Relaxed surfaces of K3NaSn2Se (Fd-3m)

Miller indices refer to the conventional cell with roughly a = 15.7 Å. A slab's termination, or an adsorbate's site, needn't be the most stable one. Unless it was free, the lattice is the bulk crystal's, which may come from another functional.

A (111) slab (24 K, 8 Na, 8 Se and 16 Sn atoms), relaxed in r2SCAN+rVV10 with the first 22 atoms held:
56
Lattice="11.4062 0 0 -5.7031 9.8781 0 0 0 32.0104" pbc="T T F"
Sn 8.555 1.646 12.472
Na 0 3.293 13.142
Na 5.703 3.293 13.142
Se -2.852 8.232 13.142
Na 2.852 8.232 13.142
Sn 2.852 4.939 13.812
K 2.852 0.997 14.765
K -0.562 6.91 14.765
K 6.265 6.91 14.765
Sn 7.057 0.782 14.917
Sn 10.052 0.782 14.917
Sn 8.555 3.375 14.917
K 0.562 3.617 17.093
K 5.141 3.617 17.093
K 2.852 7.583 17.093
Se 2.852 1.646 17.798
Na 8.555 1.646 17.798
Se 0 6.585 17.798
Se 5.703 6.585 17.798
K -2.852 5.588 18.504
K -5.141 9.554 18.504
K -0.562 9.554 18.504
K 2.852 0.915 7.677
K -0.634 6.951 7.677
K 6.337 6.951 7.677
Se -2.852 4.973 8.371
Se -5.674 9.861 8.371
Se -0.029 9.861 8.371
Na 2.852 4.939 8.836
K -0.759 2.854 9.248
K 6.462 2.854 9.248
K 2.852 9.108 9.248
Sn 2.852 3.184 11.41
K -2.852 5.624 11.449
Sn 1.332 5.816 11.41
Sn 4.371 5.816 11.41
K -5.11 9.536 11.449
K -0.593 9.536 11.449
Sn -1.348 2.514 20.588
Sn 7.051 2.514 20.588
Sn 2.852 9.788 20.588
K 2.852 2.351 20.862
K 0.61 6.233 20.862
K 5.093 6.233 20.862
Sn -2.852 8.232 21.373
Na -2.852 4.966 22.342
Na -5.68 9.865 22.342
Na -0.023 9.865 22.342
Se 2.852 4.939 22.771
Sn 8.555 1.646 23.005
Sn 2.852 0.049 23.906
Sn -1.383 7.384 23.906
Sn 7.086 7.384 23.906
K 0.412 3.53 24.126
K 5.291 3.53 24.126
K 2.852 7.756 24.126

A (110) slab (24 K, 8 Na, 8 Se and 16 Sn atoms), relaxed in r2SCAN+rVV10 with the first 16 atoms held:
56
Lattice="11.4062 0 0 0 16.1308 0 0 0 26.9662" pbc="T T F"
Sn 8.555 7.108 12.129
Sn 2.852 9.023 12.129
K 0.562 2.016 12.921
K 5.141 2.016 12.921
K 6.265 14.114 12.921
K 10.844 14.114 12.921
Se 2.852 4.033 13.483
Na 8.555 4.033 13.483
Na 2.852 12.098 13.483
Se 8.555 12.098 13.483
K 0.562 6.049 14.045
K 5.141 6.049 14.045
K 6.265 10.082 14.045
K 10.844 10.082 14.045
Sn 8.555 0.957 14.837
Sn 2.852 15.173 14.837
Se 8.555 11.148 7.944
Na 2.852 11.547 7.969
Na 6.506 9.204 8.502
Na 10.603 9.204 8.502
K 5.945 2.597 8.662
K 11.164 2.597 8.662
K 6.521 13.374 8.874
K 10.588 13.374 8.874
Sn 8.555 6.641 9.196
Sn 2.852 8.847 9.265
Se 5.751 16.113 10.298
Se 11.359 16.113 10.298
Sn 1.319 11.067 10.689
Sn 4.384 11.067 10.689
K 2.852 5.605 10.77
Sn 7.02 4.877 10.939
Sn 10.089 4.877 10.939
K 2.852 14.935 10.898
K 8.555 10.382 10.972
K 8.555 1.127 11.206
K 2.852 9.193 15.761
K 2.852 2.316 15.995
Sn 1.317 12.942 16.027
Sn 4.386 12.942 16.027
K 8.555 6.869 16.068
K 8.555 13.671 16.196
Sn 7.022 3.002 16.277
Sn 10.087 3.002 16.277
Se 0.047 8.048 16.668
Se 5.656 8.048 16.668
Sn 8.555 0.782 17.701
Sn 2.852 14.706 17.771
K 0.818 5.308 18.092
K 4.885 5.308 18.092
K 0.242 10.663 18.305
K 5.461 10.663 18.305
Na 0.803 1.138 18.464
Na 4.9 1.138 18.464
Se 2.852 3.083 19.022
Na 8.555 3.482 18.997

A (311) slab (36 K, 12 Na, 12 Se and 24 Sn atoms), relaxed in r2SCAN+rVV10 with the first 38 atoms held:
84
Lattice="11.4062 0 0 -5.7031 18.915 0 0 0 30.1509" pbc="T T F"
K 0.562 17.704 12.275
K 5.141 17.704 12.275
Sn -2.852 15.519 12.416
Na 2.852 4.299 12.644
Se 8.555 4.299 12.644
Na 0 13.756 12.644
Na 5.703 13.756 12.644
Sn 2.852 11.994 12.871
K -0.562 9.809 13.012
K 6.265 9.809 13.012
K 2.852 0.521 13.971
Sn 2.852 14.703 14.148
K -0.562 2.931 14.228
K 6.265 2.931 14.228
Sn 1.354 6.47 14.726
Sn 4.349 6.47 14.726
K 8.555 6.357 14.964
Se 0 0 15.075
Se 5.703 0 15.075
Se -2.852 9.458 15.075
Na 2.852 9.458 15.075
K -2.852 12.558 15.186
Sn 1.354 12.445 15.425
Sn 4.349 12.445 15.425
K -0.562 15.984 15.923
K 6.265 15.984 15.923
Sn 2.852 4.212 16.003
K 2.852 18.394 16.18
K -0.562 9.106 17.139
K 6.265 9.106 17.139
Sn 2.852 6.921 17.28
Na 0 5.159 17.507
Na 5.703 5.159 17.507
Se -2.852 14.616 17.507
Na 2.852 14.616 17.507
Sn 8.555 3.396 17.735
K 0.562 1.211 17.876
K 5.141 1.211 17.876
Na -2.854 13.372 7.801
Sn 2.893 1.591 8.227
K 0.174 18.422 8.231
K 5.489 18.599 8.264
Na 2.857 7.332 8.835
K 8.552 8.484 9.433
Sn 2.896 4.129 9.458
K 0.44 11.479 9.618
K 5.26 11.497 9.616
Se 2.844 17.956 9.825
Sn -4.364 15.091 9.909
Sn -1.341 15.086 9.909
Se 0.307 8.44 9.953
Se 5.39 8.464 9.96
K 2.862 14.972 10.277
Na -2.852 18.084 10.332
K 8.297 2.076 10.553
Sn 1.367 1.968 10.817
Sn 4.405 1.956 10.819
K -0.281 5.463 11.131
Sn -2.851 12.787 11.15
K 5.973 5.531 11.202
K 2.843 8.355 11.863
Sn 8.551 6.22 18.802
Sn 4.368 16.859 19.112
K -0.458 13.097 19.159
Sn 1.412 17.009 19.232
K 6.195 13.25 19.291
K 2.78 3.99 19.651
K -2.157 16.876 19.698
Se 0.043 10.131 20.031
Se 5.756 10.199 20.035
Na 8.465 1.079 20.052
Sn 7.088 4.093 20.225
Sn 10.009 4.078 20.22
Se 2.605 0.936 20.519
Sn 2.735 14.77 20.649
K 2.888 11.116 20.793
K -2.811 9.414 20.931
K 0.719 7.208 21.103
K 5.133 7.222 21.122
Na -5.335 18.372 21.233
Sn 3.022 17.338 21.775
K 4.757 2.632 22.447
Se 2.956 5.292 22.416
K 0.858 3.042 22.691

A (331) slab (36 K, 12 Na, 12 Se and 24 Sn atoms), relaxed in r2SCAN+rVV10 with the first 30 atoms held:
84
Lattice="11.4062 0 0 5.7031 24.8592 0 0 0 27.4985" pbc="T T F"
K 14.258 14.512 11.588
Sn 8.555 6.575 11.92
K 0.562 1.437 12.317
K 5.141 1.437 12.317
K 8.555 10.587 12.513
Sn 4.349 10.843 12.452
Sn 12.76 10.843 12.452
K 5.141 18.188 13.073
K 11.968 18.188 13.073
Na 5.703 7.85 13.158
Na 11.406 7.85 13.158
Na 8.555 20.28 13.158
Se 14.258 20.28 13.158
K 5.141 22.371 13.242
K 11.968 22.371 13.242
K 2.852 5.114 13.803
Sn 7.057 4.857 13.863
Sn 10.052 4.857 13.863
K 6.265 14.263 13.999
K 10.844 14.263 13.999
Sn 2.852 9.126 14.396
K 8.555 1.189 14.728
Sn 8.555 7.262 14.835
Se 0 0 15.008
Se 5.703 0 15.008
Na 2.852 12.43 15.008
Se 8.555 12.43 15.008
Sn 8.555 17.597 15.181
K 8.555 23.67 15.288
Sn 14.258 15.733 15.621
Sn 14.258 24.19 8.141
Sn 8.555 22.331 8.577
K 2.852 1.186 8.866
Sn 7.072 1.617 9.127
Sn 10.038 1.617 9.127
Se 8.553 10.904 9.309
K 10.63 13.249 9.519
K 6.481 13.253 9.51
Na 5.684 23.494 9.454
Na 11.426 23.495 9.454
K 6.391 8.789 9.623
K 10.716 8.79 9.625
Na 2.851 10.861 9.661
K 14.257 20.783 10.055
K 5.485 4.677 10.173
K 11.626 4.676 10.174
Sn 7.059 20.729 10.482
Sn 10.05 20.729 10.482
K 8.555 17.169 10.608
Se 2.853 3.422 11.149
Sn 14.258 24.74 11.136
Se 11.321 15.644 11.25
Se 5.791 15.64 11.253
Na 8.556 3.134 11.481
Sn 2.85 8.339 11.537
Sn 8.555 23.172 11.502
K 11.167 10.808 15.808
K 5.906 11.028 16.043
K 14.262 19.34 16.155
Sn 7.004 19.825 16.282
Sn 10.042 19.865 16.3
K 5.069 2.757 16.403
K 11.908 2.774 16.416
Na 5.862 16.496 16.915
Na 11.26 16.601 16.876
Se 2.777 4.805 16.952
K 5.122 6.918 17.15
K 12.176 22.746 17.23
K 16.305 22.736 17.203
K 11.907 7.009 17.259
Na 8.439 9.147 17.379
Sn 12.732 13.855 17.433
Sn 4.257 13.855 17.556
K 9.212 12.808 18.129
Sn 8.539 17.948 18.148
Sn 14.171 16.129 18.575
Se 10.833 9.738 18.745
Se 6.015 9.49 18.773
Na 8.492 20.961 18.77
Se 14.249 21.088 18.902
K 2.802 10.631 19.01
K 4.938 18.872 19.562
K 12.098 18.93 19.578
K 8.414 9.341 20.743

A (211) slab (48 K, 16 Na, 16 Se and 32 Sn atoms), relaxed in r2SCAN+rVV10 with the first 56 atoms held:
112
Lattice="11.4062 0 0 0 27.9394 0 0 0 30.7016" pbc="T T F"
K 6.265 0.705 12.395
K 10.844 0.705 12.395
K 6.265 21.66 12.395
K 10.844 21.66 12.395
Sn 2.852 2.881 12.636
Na 0 4.657 12.719
Na 5.703 4.657 12.719
Se 0 18.626 12.719
Se 5.703 18.626 12.719
Sn 8.555 6.432 12.802
K 0.562 8.608 13.044
K 5.141 8.608 13.044
K 0.562 15.593 13.044
K 5.141 15.593 13.044
Sn 1.354 25.058 13.501
Sn 4.349 25.058 13.501
K 8.555 17.921 13.716
K 8.555 24.906 13.716
Na 2.852 0 14.365
Se 8.555 0 14.365
Sn 2.852 5.326 14.365
Se 2.852 13.97 14.365
Na 8.555 13.97 14.365
Sn 2.852 22.613 14.365
K 8.555 3.034 15.014
K 8.555 10.018 15.014
Sn 1.354 2.881 15.23
Sn 4.349 2.881 15.23
K 0.562 12.347 15.687
K 5.141 12.347 15.687
K 0.562 19.331 15.687
K 5.141 19.331 15.687
Sn 8.555 21.507 15.929
Se 0 9.313 16.012
Se 5.703 9.313 16.012
Na 0 23.283 16.012
Na 5.703 23.283 16.012
Sn 2.852 25.058 16.095
K 6.265 6.28 16.336
K 10.844 6.28 16.336
K 6.265 27.234 16.336
K 10.844 27.234 16.336
Sn 7.057 15.745 16.793
Sn 10.052 15.745 16.793
K 2.852 8.608 17.009
K 2.852 15.593 17.009
Na 2.852 4.657 17.658
Se 8.555 4.657 17.658
Sn 8.555 13.3 17.658
Se 2.852 18.626 17.658
Na 8.555 18.626 17.658
Sn 8.555 23.953 17.658
K 2.852 0.705 18.307
K 2.852 21.66 18.307
Sn 7.057 21.507 18.523
Sn 10.052 21.507 18.523
Na 8.561 5.383 7.763
K 8.559 0.632 8.187
K 5.499 9.858 9.14
K 0.38 3.139 9.186
K 5.331 3.14 9.187
K 0.13 9.909 9.192
Se 5.719 0.163 9.287
Se 11.399 0.163 9.287
Sn 8.367 12.04 9.426
Na 10.464 14.325 9.443
K 6.33 25.151 9.957
K 10.788 25.153 9.958
Sn 7.046 6.468 10.268
Sn 10.076 6.469 10.27
K 2.856 27.607 10.42
K 2.842 6.234 10.601
Se 2.827 9.251 10.664
Sn 8.562 3.997 11.032
Se 8.56 23.353 10.955
Na 8.599 9.271 11.158
Sn 8.097 14.369 11.229
Na 2.857 23.382 11.38
K 2.86 19.072 11.81
K 2.898 12.099 11.954
Sn 10.081 12.123 11.958
Sn 7.081 11.818 12.098
Sn 2.849 12.22 18.846
K 6.176 2.882 18.939
K 6.412 10.271 18.919
K 10.721 10.304 18.935
K 10.773 2.739 19.158
Na 5.638 14.321 19.327
Sn 8.555 15.778 19.35
Se 0.082 27.574 19.338
Na 0.064 14.326 19.353
Se 5.668 27.711 19.364
Sn 1.332 6.679 19.732
Sn 4.351 6.424 19.919
K 8.561 26.744 19.987
K 8.791 6.638 20.059
K 0.949 19.406 20.309
K 4.765 19.405 20.308
K 0.66 24.445 20.312
K 4.998 24.523 20.279
Na 2.849 9.399 20.555
Sn 2.402 4.135 20.699
Sn 2.873 14.547 20.936
Se 2.865 22.112 21.212
Se 8.544 9.504 21.299
Sn 1.362 12.143 21.446
Sn 4.367 12.122 21.43
K 8.483 12.664 21.568
Sn 2.57 6.575 22.372
Na 4.739 4.397 22.554
K 5.763 8.944 22.65
K 11.275 9.081 22.783
